Relaxed point defects in Ba3Sr4O7 (R-3m)

Each is one defect in a periodic cell, named by the atoms that it adds and removes. Nearby atoms may have rearranged, and its site needn't be the most stable one. Unless it was free, the lattice is the bulk crystal's, which may come from another functional.

One interstitial Sr atom (Ba21O49Sr29, charge +2), relaxed in r2SCAN:
99
Lattice="-7.5136 -6.507 0 1.8784 -9.7605 0 -3.7568 -2.169 21.6124" pbc="T T T"
O -5.678 -14.085 1.653
O -3.726 -10.824 1.662
O 0.072 -10.784 1.689
O -5.617 -7.691 1.689
O -1.877 -7.593 1.667
O -3.748 -4.383 1.655
O -0.092 -4.309 1.691
Sr -3.758 -13.023 2.321
Sr -3.681 -8.762 3.131
Sr -7.517 -8.676 3.138
Sr 0.039 -8.571 3.134
Sr -1.987 -5.443 3.132
Sr -6.064 -11.675 3.293
Sr -1.45 -11.679 3.296
Sr -5.629 -5.928 3.294
O -3.749 -13.015 4.618
O -5.659 -9.707 4.592
O -1.804 -9.722 4.6
O -7.542 -6.552 4.589
O -3.758 -6.591 4.6
O -0.065 -6.462 4.599
O -1.822 -3.257 4.59
Ba -5.635 -14.095 6.288
Ba -3.753 -10.85 6.292
Ba -1.877 -7.594 6.302
Ba -3.759 -4.345 6.29
Ba -7.564 -10.827 6.396
Ba 0.046 -10.813 6.396
Ba -5.627 -7.647 6.4
O -5.626 -11.925 7.889
O -1.878 -11.938 7.887
O -3.752 -8.696 7.929
O 0.018 -8.663 7.928
O -5.641 -5.416 7.889
O -1.895 -5.416 7.93
O -7.512 -8.677 7.969
Sr -7.514 -13.026 9.399
Sr -3.756 -13.015 9.379
Sr -5.628 -9.776 9.425
Sr -1.886 -9.76 9.398
Sr -7.506 -6.495 9.422
Sr -3.748 -6.502 9.399
Sr -1.894 -3.255 9.424
O -5.631 -14.096 10.807
O -7.516 -10.853 10.808
O -3.75 -10.852 10.808
O -0.006 -10.84 10.81
O -5.629 -7.585 10.808
O -1.876 -7.593 10.805
O -3.764 -4.339 10.808
Sr -7.516 -15.182 12.268
Sr -5.637 -11.939 12.257
Sr -1.882 -11.932 12.267
Sr -7.513 -8.671 12.258
Sr -3.752 -8.674 12.26
Sr -5.629 -5.418 12.268
Sr -1.878 -5.425 12.267
O -7.514 -13.015 13.71
O -3.766 -13.02 13.703
O -9.39 -9.752 13.695
O -5.635 -9.763 13.68
O -1.877 -9.761 13.708
O -7.517 -6.507 13.706
O -3.747 -6.513 13.701
Ba -5.636 -14.102 15.343
Ba -3.775 -10.853 15.323
Ba -7.515 -10.82 15.321
Ba -9.392 -7.591 15.343
Ba -5.618 -7.602 15.318
Ba -1.876 -7.593 15.343
Ba -3.754 -4.334 15.346
O -9.391 -11.921 17.018
O -5.634 -11.911 17.027
O -1.888 -11.935 17.019
O -7.496 -8.688 17.03
O -3.776 -8.682 17.029
O -5.624 -5.43 17.018
O -7.515 -15.185 17.084
Sr -3.75 -13.016 18.446
Sr -7.507 -12.924 18.356
Sr -9.398 -9.765 18.445
Sr -1.959 -9.801 18.357
Sr -7.438 -6.552 18.356
Sr -3.758 -6.498 18.449
Sr -5.634 -9.761 18.457
O -9.446 -14.082 19.865
O -5.59 -14.065 19.862
O -9.385 -7.647 19.864
O -7.514 -10.868 19.959
O -3.741 -10.838 19.961
O -5.657 -7.583 19.958
O -3.755 -4.336 19.971
Ba -7.513 -15.182 20.942
Ba -9.391 -11.946 21.567
Ba -5.618 -11.922 21.574
Ba -11.257 -8.667 21.568
Ba -7.518 -8.696 21.574
Ba -3.772 -8.662 21.571
Ba -5.648 -5.417 21.566

O in place of one Ba atom (Ba20O50Sr28, charge -2), loosely relaxed in r2SCAN:
98
Lattice="-7.5136 -6.507 0 1.8784 -9.7605 0 -3.7568 -2.169 21.6124" pbc="T T T"
Ba -3.859 -13.119 0.039
Ba -1.788 -9.791 0.018
Ba -5.723 -9.63 0.032
Ba 0.037 -6.648 0.005
Ba -3.889 -6.5 0.016
Ba -1.824 -3.179 -0.001
O -3.791 -10.878 1.645
O -1.908 -7.598 1.668
O -3.798 -4.37 1.681
O -0.039 -4.333 1.684
O -0.165 -10.927 1.831
O -5.672 -13.942 1.862
O -5.523 -7.702 1.866
Sr 0.032 -8.711 3.048
Sr -7.551 -8.624 3.046
Sr -5.723 -5.477 3.031
Sr -1.937 -11.974 3.122
Sr -5.672 -11.887 3.123
Sr -3.736 -8.705 3.127
Sr -1.903 -5.43 3.083
O -1.893 -9.782 4.648
O -7.543 -6.518 4.581
O -3.754 -6.514 4.62
O -0.05 -6.504 4.62
O -1.904 -3.284 4.615
O -3.786 -13.023 4.656
O -5.655 -9.764 4.665
Ba -5.664 -14.103 6.205
Ba -0.02 -10.86 6.214
Ba -7.544 -10.844 6.222
Ba -5.65 -7.588 6.207
Ba -1.889 -7.601 6.223
Ba -3.784 -4.359 6.213
Ba -3.775 -10.852 6.252
O -5.656 -11.947 7.936
O -1.884 -11.937 7.937
O -7.524 -8.679 7.933
O -3.783 -8.676 7.938
O -0.013 -8.689 7.934
O -5.659 -5.425 7.935
O -1.894 -5.432 7.947
Sr -7.527 -13.019 9.358
Sr -3.772 -13.019 9.358
Sr -5.654 -9.761 9.359
Sr -1.886 -9.766 9.353
Sr -7.529 -6.514 9.353
Sr -3.769 -6.513 9.353
Sr -1.894 -3.258 9.357
O -5.643 -14.105 10.821
O -7.524 -10.847 10.819
O -3.765 -10.843 10.815
O -0.013 -10.847 10.822
O -5.646 -7.594 10.822
O -1.89 -7.601 10.819
O -3.771 -4.341 10.815
Sr -7.52 -15.185 12.282
Sr -5.643 -11.928 12.27
Sr -1.885 -11.933 12.284
Sr -7.529 -8.677 12.277
Sr -3.759 -8.681 12.274
Sr -5.64 -5.42 12.273
Sr -1.886 -5.426 12.277
O -7.521 -13.01 13.692
O -3.753 -13.015 13.698
O -9.399 -9.752 13.7
O -5.634 -9.776 13.701
O -1.894 -9.76 13.705
O -7.527 -6.514 13.704
O -3.752 -6.492 13.698
Ba -5.633 -14.077 15.39
Ba -3.766 -10.856 15.426
Ba -7.539 -10.841 15.425
Ba -5.622 -7.603 15.354
Ba -1.873 -7.605 15.421
Ba -3.75 -4.334 15.419
Ba -9.4 -7.579 15.451
O -7.495 -15.141 17.001
O -9.39 -11.93 17.036
O -5.667 -11.939 17.008
O -3.749 -8.709 16.998
O -7.502 -8.644 16.957
O -5.614 -5.423 16.958
O -1.881 -11.927 17.078
Sr -7.358 -6.4 18.438
Sr -5.725 -9.745 18.513
Sr -3.734 -6.581 18.517
Sr -7.514 -13.028 18.555
Sr -3.707 -12.953 18.613
Sr -9.499 -9.776 18.616
Sr -1.926 -9.837 18.61
O -9.071 -7.402 19.624
O -3.971 -10.763 19.8
O -3.808 -4.554 19.793
O -9.385 -14.145 19.949
O -5.622 -14.083 19.932
O -7.578 -10.843 19.956
O -5.646 -7.587 19.956
O -10.127 -8.026 20.489

O in place of one Ba atom (Ba20O50Sr28, charge -4), loosely relaxed in r2SCAN:
98
Lattice="-7.5136 -6.507 0 1.8784 -9.7605 0 -3.7568 -2.169 21.6124" pbc="T T T"
Ba -3.869 -13.054 0.02
O -0.903 -1.505 0.016
Ba -1.467 -9.932 0.166
O -3.81 -10.87 1.687
O -1.877 -7.485 1.692
O -0.089 -4.328 1.682
O -5.474 -7.571 1.819
O -3.865 -4.311 1.769
O -5.68 -13.889 1.869
O -0.491 -10.592 2.398
Sr -0.249 -1.823 2.482
Sr -5.73 -11.741 3.086
Sr -3.735 -8.711 3.088
Sr -5.738 -5.412 3.055
Sr -1.967 -5.358 3.136
Sr -2.113 -11.987 3.216
Sr -0.03 -8.46 3.193
O -3.792 -6.469 4.631
O -7.531 -6.382 4.608
O -3.85 -13.002 4.74
O -5.578 -9.764 4.69
O -0.091 -6.39 4.682
O -2.03 -3.312 4.679
O -2.04 -9.632 4.857
Ba -0.044 -10.811 6.019
Ba -5.702 -7.571 6.101
Ba -5.712 -14.034 6.248
Ba -7.565 -10.735 6.156
Ba -3.813 -10.819 6.308
Ba -1.94 -7.51 6.291
Ba -3.832 -4.339 6.262
O -1.876 -11.923 7.948
O -0.029 -8.671 7.946
O -7.535 -8.643 7.923
O -5.682 -11.911 7.993
O -3.794 -8.632 7.974
O -5.673 -5.407 7.95
O -1.899 -5.37 7.991
Sr -1.87 -9.761 9.336
Sr -5.658 -9.723 9.339
Sr -7.521 -6.502 9.305
Sr -1.887 -3.219 9.333
Sr -7.538 -12.976 9.355
Sr -3.766 -13.007 9.37
Sr -3.789 -6.5 9.366
O -5.625 -14.098 10.798
O -7.505 -10.827 10.818
O -3.751 -10.846 10.791
O -9.376 -7.578 10.801
O -5.632 -7.585 10.826
O -1.872 -7.585 10.809
O -3.762 -4.338 10.812
Sr -7.499 -8.675 12.246
Sr -7.474 -15.181 12.253
Sr -5.599 -11.948 12.272
Sr -1.858 -11.949 12.275
Sr -3.713 -8.706 12.262
Sr -5.615 -5.414 12.298
Sr -1.871 -5.412 12.279
O -7.466 -13.037 13.632
O -5.576 -9.786 13.614
O -1.845 -9.802 13.64
O -3.711 -13.035 13.682
O -9.381 -9.75 13.672
O -7.486 -6.51 13.668
O -3.71 -6.499 13.671
Ba -7.445 -10.866 15.317
Ba -5.556 -7.66 15.323
Ba -1.781 -7.657 15.345
Ba -9.324 -7.589 15.357
Ba -5.543 -14.088 15.478
Ba -3.689 -10.951 15.48
Ba -3.69 -4.376 15.57
O -9.2 -12.04 16.804
O -3.661 -8.772 16.873
O -7.437 -8.673 16.885
O -5.587 -5.565 16.894
O -7.432 -15.199 16.99
O -5.671 -11.905 16.95
O -1.744 -11.889 17.014
Sr -9.205 -9.712 18.422
Sr -3.652 -6.732 18.382
Sr -5.59 -9.832 18.493
Sr -7.405 -6.488 18.453
Sr -7.434 -12.996 18.568
Sr -1.752 -9.844 18.56
Sr -3.348 -13.041 19.113
O -3.329 -4.64 19.263
O -3.758 -10.693 19.789
O -5.532 -7.673 19.801
O -9.161 -7.537 19.79
O -9.352 -14.147 19.916
O -5.614 -14.144 19.935
O -7.457 -10.827 19.898
Ba -9.716 -11.654 21.468
Ba -7.641 -8.789 21.609
Ba -3.691 -8.833 21.603
Ba -5.797 -5.759 21.586

O in place of one Ba atom (Ba20O50Sr28, charge -1, atomic moments summing to 0.9 μB), loosely relaxed in r2SCAN:
98
Lattice="-7.5136 -6.507 0 1.8784 -9.7605 0 -3.7568 -2.169 21.6124" pbc="T T T"
Ba -1.777 -9.792 0.035
Ba -5.711 -9.631 0.039
Ba 0.042 -6.631 0.011
Ba -1.835 -3.183 0.024
Ba -3.839 -13.071 0.072
Ba -3.859 -6.515 0.05
O -3.79 -10.867 1.632
O -1.909 -7.594 1.656
O -3.783 -4.358 1.666
O -0.028 -4.341 1.668
O -5.657 -13.935 1.846
O -0.161 -10.93 1.825
O -5.505 -7.695 1.856
Sr -1.933 -11.972 3.138
Sr -5.674 -11.877 3.142
Sr -3.724 -8.71 3.144
Sr 0.023 -8.715 3.061
Sr -7.548 -8.626 3.058
Sr -5.707 -5.471 3.053
Sr -1.893 -5.431 3.1
O -3.786 -13.023 4.634
O -5.647 -9.764 4.637
O -1.888 -9.779 4.63
O -7.538 -6.516 4.567
O -3.757 -6.512 4.601
O -0.039 -6.504 4.601
O -1.9 -3.277 4.601
Ba -5.662 -14.104 6.212
Ba -0.015 -10.858 6.222
Ba -7.543 -10.842 6.229
Ba -5.649 -7.592 6.213
Ba -1.884 -7.595 6.227
Ba -3.78 -4.36 6.219
Ba -3.773 -10.853 6.262
O -5.653 -11.942 7.927
O -1.886 -11.935 7.926
O -7.527 -8.678 7.926
O -3.776 -8.675 7.927
O -0.015 -8.689 7.927
O -5.656 -5.428 7.923
O -1.893 -5.43 7.935
Sr -7.527 -6.511 9.35
Sr -7.527 -13.019 9.354
Sr -3.769 -13.021 9.354
Sr -5.652 -9.76 9.353
Sr -1.888 -9.767 9.357
Sr -3.77 -6.512 9.351
Sr -1.897 -3.261 9.354
O -5.644 -14.102 10.824
O -7.524 -10.847 10.821
O -3.769 -10.848 10.822
O -0.011 -10.847 10.825
O -5.647 -7.595 10.826
O -1.89 -7.598 10.824
O -3.772 -4.343 10.825
Sr -7.52 -15.185 12.273
Sr -5.648 -11.928 12.268
Sr -1.884 -11.931 12.276
Sr -7.531 -8.679 12.272
Sr -3.76 -8.682 12.267
Sr -5.646 -5.424 12.269
Sr -1.887 -5.424 12.271
O -7.524 -13.011 13.713
O -3.76 -13.012 13.715
O -9.4 -9.758 13.719
O -5.639 -9.771 13.719
O -1.891 -9.76 13.722
O -7.525 -6.511 13.724
O -3.76 -6.503 13.719
Ba -5.634 -7.6 15.349
Ba -5.64 -14.076 15.39
Ba -3.769 -10.854 15.41
Ba -7.531 -10.849 15.402
Ba -9.404 -7.584 15.426
Ba -1.869 -7.601 15.405
Ba -3.765 -4.339 15.404
O -7.505 -15.168 17.033
O -9.392 -11.931 17.041
O -5.659 -11.936 17.031
O -7.529 -8.651 17.013
O -3.757 -8.693 17.02
O -5.622 -5.425 16.994
O -1.881 -11.926 17.072
Sr -7.37 -6.403 18.445
Sr -9.467 -9.814 18.546
Sr -5.735 -9.743 18.511
Sr -3.737 -6.589 18.505
Sr -7.519 -13.031 18.551
Sr -3.717 -12.958 18.584
Sr -1.945 -9.81 18.56
O -9.133 -7.443 19.655
O -3.954 -10.76 19.787
O -3.783 -4.528 19.775
O -5.634 -14.098 19.94
O -9.388 -14.142 19.952
O -7.572 -10.838 19.954
O -5.655 -7.579 19.955
O -10.17 -8.051 20.471

O in place of one Ba atom (Ba20O50Sr28, charge -3, atomic moments summing to 0.9 μB), relaxed in r2SCAN:
98
Lattice="-7.5136 -6.507 0 1.8784 -9.7605 0 -3.7568 -2.169 21.6124" pbc="T T T"
Ba -3.852 -13.063 0.021
O -0.712 -1.225 0.042
Ba -1.572 -9.849 0.052
O -3.765 -10.853 1.672
O -1.847 -7.559 1.669
O -3.803 -4.346 1.717
O -0.028 -4.335 1.688
O -5.639 -13.913 1.85
O -5.425 -7.614 1.868
O -0.288 -10.814 2.078
Sr -7.581 -8.493 2.818
Sr -5.695 -5.433 3.039
Sr -5.668 -11.825 3.088
Sr -3.688 -8.71 3.091
Sr 0.032 -8.615 3.089
Sr -1.898 -5.41 3.092
Sr -1.997 -11.979 3.157
O -7.519 -6.48 4.573
O -3.732 -6.485 4.636
O -0.038 -6.47 4.636
O -1.929 -3.293 4.637
O -3.794 -13.012 4.694
O -5.602 -9.761 4.654
O -1.914 -9.732 4.725
Ba 0.001 -10.848 6.149
Ba -5.646 -7.581 6.143
Ba -5.658 -14.079 6.212
Ba -7.529 -10.796 6.174
Ba -1.887 -7.571 6.241
Ba -3.78 -4.35 6.235
Ba -3.77 -10.831 6.265
O -5.65 -11.936 7.944
O -1.867 -11.927 7.938
O -7.51 -8.664 7.929
O -3.772 -8.66 7.947
O -0.003 -8.68 7.935
O -5.651 -5.418 7.937
O -1.877 -5.41 7.957
Sr -7.513 -13.002 9.349
Sr -5.641 -9.754 9.342
Sr -1.863 -9.762 9.343
Sr -7.517 -6.503 9.33
Sr -1.878 -3.246 9.337
Sr -3.759 -13.012 9.354
Sr -3.766 -6.508 9.351
O -5.623 -14.097 10.806
O -7.511 -10.839 10.807
O -3.748 -10.845 10.798
O -9.384 -7.592 10.805
O -5.635 -7.593 10.807
O -1.876 -7.591 10.806
O -3.759 -4.339 10.804
Sr -7.493 -15.181 12.259
Sr -5.62 -11.931 12.267
Sr -1.871 -11.937 12.274
Sr -7.507 -8.678 12.255
Sr -3.744 -8.689 12.265
Sr -5.625 -5.421 12.276
Sr -1.878 -5.421 12.268
O -7.494 -13.018 13.654
O -3.737 -13.026 13.679
O -9.386 -9.752 13.677
O -5.612 -9.774 13.66
O -1.868 -9.774 13.665
O -7.511 -6.508 13.676
O -3.738 -6.498 13.677
Ba -5.598 -14.082 15.448
Ba -7.5 -10.856 15.378
Ba -9.376 -7.583 15.391
Ba -5.614 -7.613 15.351
Ba -1.836 -7.615 15.384
Ba -3.74 -10.884 15.451
Ba -3.735 -4.352 15.458
O -9.319 -11.968 16.931
O -7.506 -8.666 16.935
O -3.727 -8.704 16.911
O -5.613 -5.471 16.935
O -7.485 -15.173 16.995
O -5.662 -11.922 16.99
O -1.842 -11.922 17.04
Sr -5.674 -9.767 18.502
Sr -9.365 -9.728 18.525
Sr -3.714 -6.635 18.46
Sr -7.454 -6.471 18.487
Sr -7.488 -12.992 18.572
Sr -1.824 -9.821 18.577
Sr -3.579 -12.976 18.777
O -3.61 -4.573 19.559
O -3.858 -10.688 19.743
O -9.212 -7.507 19.784
O -9.37 -14.122 19.928
O -5.633 -14.099 19.927
O -7.52 -10.828 19.926
O -5.597 -7.624 19.895
Ba -9.587 -11.681 21.58
Ba -3.685 -8.812 21.599
Ba -7.639 -8.704 21.604
Ba -5.679 -5.54 21.598

O in place of one Sr atom (Ba21O50Sr27, charge -2), loosely relaxed in r2SCAN:
98
Lattice="-7.5136 -6.507 0 1.8784 -9.7605 0 -3.7568 -2.169 21.6124" pbc="T T T"
Ba -3.723 -13.001 0.01
Ba -5.668 -9.727 0.114
Ba -7.456 -6.57 0.123
Ba -1.767 -3.18 0.154
O -0.183 -10.652 1.448
O -5.379 -7.468 1.502
O 0.055 -4.598 1.452
O -5.566 -14.131 1.642
O -3.75 -10.838 1.652
O -1.85 -7.55 1.685
O -3.689 -4.269 1.66
Sr -5.619 -11.867 3.111
Sr -1.798 -11.903 3.097
Sr -3.761 -8.652 3.087
Sr 0.06 -8.723 3.089
Sr -5.623 -5.417 3.118
Sr -1.788 -5.37 3.075
O -1.238 -2.869 4.04
O -3.739 -13.002 4.546
O -1.786 -9.762 4.559
O -3.786 -6.558 4.585
O -0.019 -6.435 4.568
O -5.594 -15.971 4.705
O -5.365 -9.901 4.693
O -2.301 -3.5 4.856
Ba -5.741 -7.69 6.003
Ba 0.072 -10.87 6.109
Ba -7.52 -10.772 6.11
Ba -5.679 -13.994 6.241
Ba -3.647 -10.882 6.242
Ba -1.898 -7.589 6.184
Ba -3.949 -4.479 6.358
O -5.644 -11.862 7.947
O -7.515 -8.677 7.913
O -0.02 -8.7 7.884
O -3.747 -8.649 7.906
O -1.873 -5.444 7.902
O -1.846 -11.978 7.973
O -5.7 -5.435 8.006
Sr -7.523 -12.99 9.324
Sr -1.858 -9.771 9.317
Sr -5.632 -9.741 9.297
Sr -7.528 -6.515 9.305
Sr -3.78 -6.541 9.339
Sr -1.875 -3.265 9.306
Sr -3.774 -13.004 9.38
O -5.644 -14.086 10.819
O -7.513 -10.844 10.815
O -3.748 -10.839 10.817
O -9.391 -7.593 10.818
O -5.633 -7.594 10.817
O -1.874 -7.592 10.806
O -3.757 -4.337 10.821
Sr -7.506 -15.177 12.238
Sr -5.64 -11.915 12.244
Sr -7.505 -8.669 12.243
Sr -3.75 -8.679 12.246
Sr -5.63 -5.426 12.245
Sr -1.878 -5.419 12.241
Sr -1.865 -11.924 12.251
O -7.503 -13.005 13.697
O -3.75 -13.012 13.692
O -9.382 -9.754 13.693
O -5.624 -9.756 13.7
O -1.869 -9.752 13.697
O -7.504 -6.497 13.693
O -3.743 -6.499 13.695
Ba -5.62 -14.088 15.379
Ba -7.507 -10.834 15.374
Ba -3.737 -10.846 15.376
Ba -9.371 -7.581 15.375
Ba -5.616 -7.578 15.37
Ba -1.862 -7.585 15.378
Ba -3.741 -4.328 15.38
O -7.492 -15.171 17.008
O -9.375 -11.919 17.005
O -5.624 -11.922 16.997
O -1.855 -11.918 17
O -7.492 -8.653 16.999
O -3.732 -8.666 16.999
O -5.614 -5.412 17.005
Sr -7.51 -12.995 18.502
Sr -3.731 -13.017 18.529
Sr -1.848 -9.772 18.505
Sr -9.376 -9.741 18.521
Sr -5.612 -9.748 18.464
Sr -7.468 -6.476 18.515
Sr -3.725 -6.493 18.535
O -3.735 -10.879 19.832
O -7.526 -10.791 19.845
O -9.337 -14.082 19.916
O -5.616 -14.098 19.922
O -9.377 -7.56 19.915
O -5.57 -7.563 19.86
O -3.725 -4.325 19.913
Ba -5.704 -11.871 21.561
Ba -3.702 -8.783 21.572
Ba -7.411 -8.591 21.582

O in place of one Sr atom (Ba21O50Sr27, charge -4), relaxed in r2SCAN:
98
Lattice="-7.5136 -6.507 0 1.8784 -9.7605 0 -3.7568 -2.169 21.6124" pbc="T T T"
Ba -3.527 -6.304 0.029
Ba -5.733 -9.791 0.105
Ba 0.055 -6.817 0.052
O 0.068 -9.742 0.719
Ba -1.641 -2.722 0.861
O -5.351 -7.515 1.462
O 0.029 -4.644 1.531
O -5.414 -14.034 1.674
O -3.802 -10.865 1.675
O -1.974 -7.568 1.713
O -3.705 -4.223 1.7
Sr 0.039 -8.948 2.95
O -1.905 -1.604 3.029
Sr -3.83 -8.692 3.126
Sr -5.68 -5.535 3.134
Sr -5.74 -11.96 3.153
Sr -2.225 -12.014 3.246
Sr -1.85 -5.455 3.2
O -3.811 -6.629 4.592
O 0.003 -6.568 4.589
O -3.829 -13.102 4.715
O -2.01 -9.778 4.679
O -7.346 -6.311 4.749
O -5.462 -9.96 4.753
O -2.018 -3.826 5.009
Ba -1.746 -1.354 5.578
Ba -5.687 -7.742 6.146
Ba -1.855 -7.66 6.19
Ba -5.712 -14.131 6.28
Ba -7.469 -10.938 6.252
Ba -3.696 -10.928 6.342
Ba -3.911 -4.525 6.351
O -7.479 -8.768 7.949
O -1.911 -12.05 8.026
O -3.746 -8.714 7.98
O -0.034 -8.675 7.999
O -1.883 -5.52 8.041
O -5.619 -11.976 8.087
O -5.697 -5.544 8.088
Sr -1.835 -9.834 9.296
Sr -7.564 -6.6 9.277
Sr -1.883 -3.292 9.267
Sr -7.527 -13.06 9.377
Sr -3.773 -13.087 9.399
Sr -5.629 -9.802 9.363
Sr -3.765 -6.59 9.364
O -1.878 -1.124 10.84
O -5.641 -14.133 10.882
O -7.506 -10.862 10.867
O -3.741 -10.875 10.864
O -5.63 -7.648 10.868
O -1.874 -7.635 10.874
O -3.75 -4.376 10.864
Sr -7.505 -8.694 12.247
Sr -5.631 -5.458 12.247
Sr -1.88 -5.426 12.245
Sr -7.499 -15.204 12.254
Sr -1.862 -11.956 12.258
Sr -5.621 -11.947 12.267
Sr -3.734 -8.711 12.265
O -7.483 -13.011 13.696
O -3.735 -13.014 13.704
O -9.379 -9.761 13.708
O -5.611 -9.764 13.726
O -1.866 -9.767 13.712
O -7.495 -6.516 13.692
O -3.741 -6.501 13.694
Ba -5.591 -14.083 15.393
Ba -7.493 -10.826 15.355
Ba -3.721 -10.845 15.419
Ba -9.36 -7.555 15.379
Ba -5.599 -7.56 15.381
Ba -1.854 -7.552 15.359
Ba -3.736 -4.323 15.414
O -7.477 -15.108 16.948
O -5.642 -11.931 16.948
O -7.483 -8.633 16.924
O -3.707 -8.602 16.92
O -9.361 -11.89 16.996
O -1.812 -11.913 16.967
O -5.587 -5.382 17.03
Sr -5.598 -9.711 18.429
Sr -1.827 -9.677 18.436
Sr -7.509 -12.962 18.465
Sr -9.311 -9.709 18.469
Sr -3.711 -12.975 18.633
Sr -3.75 -6.47 18.626
Sr -7.396 -6.419 18.551
O -3.699 -10.711 19.553
O -7.507 -10.724 19.776
O -5.572 -7.653 19.78
O -9.298 -7.423 19.755
O -9.315 -14.057 19.918
O -5.663 -14.007 19.864
O -3.638 -4.276 19.897
Ba -5.893 -11.871 21.519
Ba -10.895 -8.622 21.47
Ba -7.426 -15.141 21.597

O in place of one Sr atom (Ba21O50Sr27, charge -1, atomic moments summing to 0.9 μB), loosely relaxed in r2SCAN:
98
Lattice="-7.5136 -6.507 0 1.8784 -9.7605 0 -3.7568 -2.169 21.6124" pbc="T T T"
Ba -3.726 -13.002 0.003
Ba -5.666 -9.72 0.101
Ba -7.449 -6.566 0.119
Ba -1.784 -3.188 0.126
O -0.209 -10.659 1.464
O -5.383 -7.467 1.508
O 0.038 -4.622 1.471
O -5.577 -14.128 1.649
O -3.761 -10.837 1.653
O -1.849 -7.559 1.683
O -3.689 -4.271 1.669
Sr -5.614 -11.896 3.11
Sr -1.836 -11.885 3.084
Sr 0.041 -8.696 3.089
Sr -3.763 -8.65 3.079
Sr -5.61 -5.416 3.107
Sr -1.806 -5.41 3.071
O -1.205 -2.854 3.989
O -3.731 -13.005 4.547
O -1.794 -9.76 4.557
O -3.777 -6.543 4.576
O -0.013 -6.446 4.564
O -5.607 -15.979 4.709
O -5.374 -9.911 4.697
O -2.258 -3.47 4.8
Ba -5.716 -7.679 6.046
Ba -7.506 -10.787 6.13
Ba 0.068 -10.847 6.136
Ba -3.639 -10.873 6.249
Ba -1.888 -7.584 6.193
Ba -5.663 -13.996 6.252
Ba -3.92 -4.464 6.355
O -1.845 -11.973 7.947
O -5.648 -11.876 7.922
O -7.517 -8.68 7.894
O -0.016 -8.707 7.874
O -3.759 -8.646 7.889
O -1.868 -5.431 7.889
O -5.688 -5.443 7.969
Sr -7.528 -12.996 9.332
Sr -1.861 -9.767 9.328
Sr -5.632 -9.743 9.306
Sr -7.52 -6.516 9.313
Sr -3.777 -6.541 9.345
Sr -1.869 -3.262 9.32
Sr -3.77 -13.009 9.387
O -5.642 -14.089 10.804
O -7.51 -10.846 10.802
O -3.751 -10.842 10.803
O -9.39 -7.59 10.805
O -5.634 -7.598 10.808
O -1.874 -7.595 10.795
O -3.761 -4.339 10.807
Sr -7.505 -15.179 12.245
Sr -5.64 -11.919 12.249
Sr -7.508 -8.671 12.247
Sr -3.751 -8.679 12.247
Sr -5.633 -5.426 12.25
Sr -1.876 -5.419 12.242
Sr -1.861 -11.924 12.25
O -7.506 -13.006 13.698
O -3.748 -13.011 13.691
O -9.383 -9.758 13.696
O -5.622 -9.755 13.7
O -1.872 -9.754 13.698
O -7.504 -6.499 13.696
O -3.744 -6.499 13.694
Ba -5.621 -14.085 15.374
Ba -7.503 -10.834 15.372
Ba -3.74 -10.848 15.377
Ba -9.373 -7.582 15.37
Ba -5.617 -7.578 15.368
Ba -1.864 -7.587 15.376
Ba -3.743 -4.328 15.379
O -7.492 -15.172 17.023
O -9.37 -11.919 17.013
O -5.623 -11.921 17.021
O -1.854 -11.918 17.018
O -7.493 -8.656 17.019
O -3.737 -8.668 17.014
O -5.618 -5.406 17.019
Sr -7.513 -13.001 18.499
Sr -3.728 -13.014 18.522
Sr -1.844 -9.767 18.499
Sr -9.382 -9.744 18.518
Sr -5.614 -9.74 18.457
Sr -7.47 -6.478 18.514
Sr -3.722 -6.487 18.523
O -9.342 -14.076 19.934
O -5.603 -14.101 19.942
O -3.735 -10.868 19.869
O -7.529 -10.805 19.877
O -9.39 -7.567 19.931
O -5.564 -7.553 19.881
O -3.73 -4.324 19.934
Ba -5.709 -11.87 21.553
Ba -3.704 -8.775 21.552
Ba -7.418 -8.587 21.574
